Relaxed point defects in Ge3Si (P-4m2)

Each is one defect in a periodic cell, named by the atoms that it adds and removes. Nearby atoms may have rearranged, and its site needn't be the most stable one. Unless it was free, the lattice is the bulk crystal's, which may come from another functional.

One interstitial N atom (Ge36NSi12, charge -3), loosely relaxed in r2SCAN:
49
Lattice="-3.9662 -7.9324 -5.6045 3.9662 -7.9324 5.6045 -7.9324 3.9662 5.6045" pbc="T T T"
Si -5.995 -5.921 -2.824
Ge -2.006 -11.679 -1.605
Ge -1.986 -4.189 -1.634
Ge -5.913 -7.944 -1.484
Ge -5.937 -3.968 -1.428
Ge -1.888 -7.923 -1.18
Ge -0.108 -11.77 -0.059
Ge -0.092 -4.096 -0.082
Ge -3.926 -11.894 -0.029
Ge -7.902 -7.931 -0.007
Ge -7.897 -3.957 0.002
Ge -3.899 -3.989 -0.05
Ge -3.975 -7.935 0.06
Ge 0.075 -7.919 0.178
Ge -11.689 -3.983 0.277
Ge -0.129 -13.708 1.351
Ge -7.941 -5.952 1.434
Ge -0.131 -2.186 1.369
Ge -4.001 -2.01 1.406
Ge -3.996 -9.935 1.456
Ge 0.041 -9.922 1.496
Ge -3.986 -5.929 1.454
Ge 0.054 -5.921 1.5
Ge -7.97 -1.976 1.456
N -10.363 -3.986 1.791
Si -10.03 -5.522 2.606
Si -10.052 -2.426 2.595
Si -5.971 -9.921 2.836
Si -1.986 -9.915 2.816
Si -5.966 -5.938 2.826
Si -1.981 -5.947 2.819
Si -5.973 -1.977 2.794
Si -2.034 -2.033 2.786
Si 1.968 -9.951 2.904
Si 1.992 -5.901 2.897
Ge -5.948 -11.91 4.181
Ge -5.977 -7.921 4.202
Ge -1.982 -7.931 4.188
Ge 2.115 -7.929 4.223
Ge -5.972 -3.95 4.198
Ge -2.005 -3.972 4.206
Ge -5.958 -0.006 4.18
Ge -3.978 -7.931 5.634
Ge 0.046 -7.937 5.581
Ge -3.987 -3.97 5.645
Ge -0.045 -5.955 7.021
Ge -4.024 -5.958 7.069
Ge -3.99 -1.968 7.056
Si -2.013 -5.947 8.408

One interstitial N atom (Ge36NSi12, charge -1), loosely relaxed in r2SCAN:
49
Lattice="-3.9662 -7.9324 -5.6045 3.9662 -7.9324 5.6045 -7.9324 3.9662 5.6045" pbc="T T T"
Si -5.935 -5.953 -2.845
N -2.052 -8.121 -2.65
Ge -1.994 -4.114 -1.672
Ge -1.979 -11.633 -1.478
Ge -5.903 -7.962 -1.511
Ge -5.925 -3.983 -1.469
Ge -2.011 -7.425 -0.842
Ge -7.914 -4.001 -0.066
Ge -3.905 -4.01 -0.073
Ge -3.961 -11.874 -0.019
Ge -0.02 -11.867 -0.007
Ge -4.102 -7.944 0.176
Ge 0.084 -7.918 0.183
Ge -0.031 -13.918 1.345
Ge -7.909 -6.023 1.3
Ge -0.078 -2.11 1.267
Ge -7.946 -2.035 1.385
Ge -3.949 -2.024 1.367
Ge -4.013 -9.968 1.5
Ge 0.034 -9.95 1.488
Ge -4.039 -5.899 1.493
Ge 0.023 -5.88 1.496
Si -9.953 -5.81 2.511
Si -9.959 -2.387 2.658
Si -5.956 -1.997 2.735
Si -1.962 -2.021 2.744
Si -6.003 -9.93 2.833
Si -1.987 -9.917 2.814
Si -6.025 -5.92 2.818
Si -2.006 -5.932 2.824
Si 1.991 -5.754 2.833
Si 1.992 -9.874 2.858
Ge 1.947 -7.828 4.087
Ge -5.959 -0.021 4.095
Ge -5.994 -11.92 4.169
Ge -5.977 -7.919 4.159
Ge -2.007 -7.927 4.175
Ge -6.017 -3.937 4.165
Ge -2.006 -3.947 4.175
Ge -8.007 -0.105 5.46
Ge -3.938 -0.062 5.495
Ge 3.882 -7.982 5.557
Ge -4.005 -7.949 5.613
Ge 0 -7.933 5.583
Ge -4.013 -3.97 5.595
Ge -4.005 -5.947 7.023
Ge 0.002 -5.949 7.004
Ge -3.99 -1.975 7.014
Si -1.999 -5.943 8.367

One interstitial N atom (Ge36NSi12, charge +1), loosely relaxed in r2SCAN:
49
Lattice="-3.9662 -7.9324 -5.6045 3.9662 -7.9324 5.6045 -7.9324 3.9662 5.6045" pbc="T T T"
Si -5.924 -5.951 -2.875
N -2.035 -7.931 -2.631
Ge -1.989 -11.607 -1.498
Ge -5.938 -7.945 -1.532
Ge -1.975 -4.254 -1.508
Ge -5.904 -3.989 -1.507
Ge -1.983 -7.947 -0.738
Ge -7.886 -3.973 -0.116
Ge -3.941 -4.012 -0.051
Ge -3.954 -11.856 -0.033
Ge -4.17 -7.945 0.169
Ge -0.056 -13.868 1.275
Ge -7.888 -5.951 1.3
Ge -7.877 -1.991 1.3
Ge -0.076 -2.03 1.289
Ge -3.943 -2.006 1.359
Ge -4.006 -9.978 1.515
Ge 0.041 -9.977 1.484
Ge -4.001 -5.891 1.494
Ge 0.035 -5.86 1.5
Si -9.937 -5.644 2.49
Si -9.924 -2.281 2.496
Si -5.939 -1.989 2.72
Si -1.977 -2.015 2.749
Si -5.999 -9.931 2.825
Si -1.97 -9.909 2.796
Si -6.001 -5.939 2.798
Si -1.981 -5.93 2.811
Ge -5.959 -11.935 4.133
Ge -5.963 -7.923 4.139
Ge -1.964 -7.924 4.14
Ge 1.976 -7.935 4.093
Ge -5.948 -3.94 4.118
Ge -5.935 -0.015 4.081
Ge -1.995 -3.948 4.173
Ge -7.955 -7.863 5.537
Ge -3.961 -7.916 5.542
Ge -7.926 -0.07 5.508
Ge -3.954 -0.02 5.521
Ge 0.023 -7.933 5.562
Ge -3.996 -3.963 5.6
Ge -7.725 -3.946 5.786
Ge -3.973 -5.968 6.999
Ge 0.025 -5.94 6.971
Ge -3.975 -1.961 7.004
Si -1.971 -5.953 8.339
Si -5.915 -6.078 8.419
Si -5.918 -1.849 8.423
Ge -4.006 -3.985 11.118

One interstitial N atom (Ge36NSi12, charge -2, atomic moments summing to 0.6 μB), loosely relaxed in r2SCAN:
49
Lattice="-3.9662 -7.9324 -5.6045 3.9662 -7.9324 5.6045 -7.9324 3.9662 5.6045" pbc="T T T"
Si -5.992 -5.918 -2.821
Ge -2.018 -11.707 -1.577
Ge -2.009 -4.175 -1.568
Ge -5.908 -7.942 -1.482
Ge -5.948 -3.965 -1.424
Ge -1.888 -7.945 -1.158
Ge -0.095 -11.757 -0.074
Ge -0.066 -4.107 -0.088
Ge -3.94 -11.885 -0.024
Ge -7.899 -7.929 -0.013
Ge -7.903 -3.957 0.003
Ge -3.93 -3.991 -0.028
Ge -3.98 -7.931 0.065
Ge 0.086 -7.914 0.178
Ge -11.689 -3.981 0.263
Ge -0.14 -13.699 1.341
Ge -7.938 -5.955 1.433
Ge -0.141 -2.184 1.357
Ge -3.993 -1.996 1.411
Ge -3.997 -9.935 1.464
Ge 0.029 -9.926 1.492
Ge -3.991 -5.93 1.467
Ge 0.046 -5.92 1.509
Ge -7.96 -1.971 1.452
N -10.397 -3.978 1.807
Si -10.031 -5.52 2.585
Si -10.047 -2.421 2.579
Si -5.974 -9.919 2.835
Si -1.989 -9.915 2.816
Si -5.971 -5.938 2.83
Si -1.986 -5.945 2.823
Si -5.966 -1.981 2.793
Si -2.03 -2.032 2.792
Si 1.979 -9.97 2.871
Si 1.995 -5.907 2.877
Ge -5.943 -11.91 4.179
Ge -5.969 -7.921 4.196
Ge -1.978 -7.932 4.183
Ge 2.122 -7.94 4.231
Ge -5.968 -3.951 4.198
Ge -2.01 -3.974 4.208
Ge -5.943 -0.007 4.169
Ge -3.971 -7.931 5.624
Ge 0.048 -7.935 5.572
Ge -3.988 -3.967 5.642
Ge -0.034 -5.955 7.017
Ge -4.007 -5.96 7.059
Ge -3.986 -1.967 7.051
Si -2.004 -5.945 8.404

One interstitial N atom (Ge36NSi12, atomic moments summing to 0.5 μB), loosely relaxed in r2SCAN:
49
Lattice="-3.9662 -7.9324 -5.6045 3.9662 -7.9324 5.6045 -7.9324 3.9662 5.6045" pbc="T T T"
Si -5.925 -5.958 -2.863
N -2.007 -8.061 -2.658
Ge -1.983 -4.218 -1.564
Ge -1.973 -11.648 -1.498
Ge -5.908 -7.96 -1.526
Ge -5.91 -3.99 -1.494
Ge -1.986 -7.487 -0.814
Ge -7.893 -3.991 -0.096
Ge -3.931 -4.017 -0.052
Ge -3.95 -11.865 -0.037
Ge -4.118 -7.922 0.16
Ge -0.041 -13.892 1.307
Ge -7.893 -5.993 1.294
Ge -0.065 -2.066 1.271
Ge -7.901 -2.013 1.334
Ge -3.937 -2.008 1.357
Ge -3.986 -9.961 1.478
Ge 0.032 -9.953 1.462
Ge -4.03 -5.897 1.507
Ge 0.054 -5.868 1.509
Si -9.934 -5.765 2.509
Si -9.932 -2.383 2.551
Si -5.939 -1.994 2.721
Si -1.959 -2.02 2.738
Si -5.981 -9.929 2.804
Si -1.97 -9.917 2.795
Si -6.018 -5.925 2.815
Si -1.984 -5.932 2.813
Ge -5.961 -11.925 4.136
Ge -5.961 -7.928 4.138
Ge -1.978 -7.931 4.149
Ge 1.973 -7.903 4.086
Ge -5.98 -3.935 4.143
Ge -5.934 -0.021 4.082
Ge -1.995 -3.952 4.166
Ge -7.947 -0.09 5.489
Ge -3.933 -0.042 5.501
Ge -7.944 -7.884 5.558
Ge -3.976 -7.932 5.567
Ge 0.018 -7.931 5.565
Ge -3.997 -3.967 5.591
Ge -7.783 -3.923 5.784
Ge -3.978 -5.961 7.004
Ge 0.023 -5.941 6.979
Ge -3.971 -1.972 6.999
Si -1.974 -5.952 8.345
Si -5.927 -6.009 8.418
Si -5.909 -1.834 8.435
Ge -4.012 -3.999 11.13
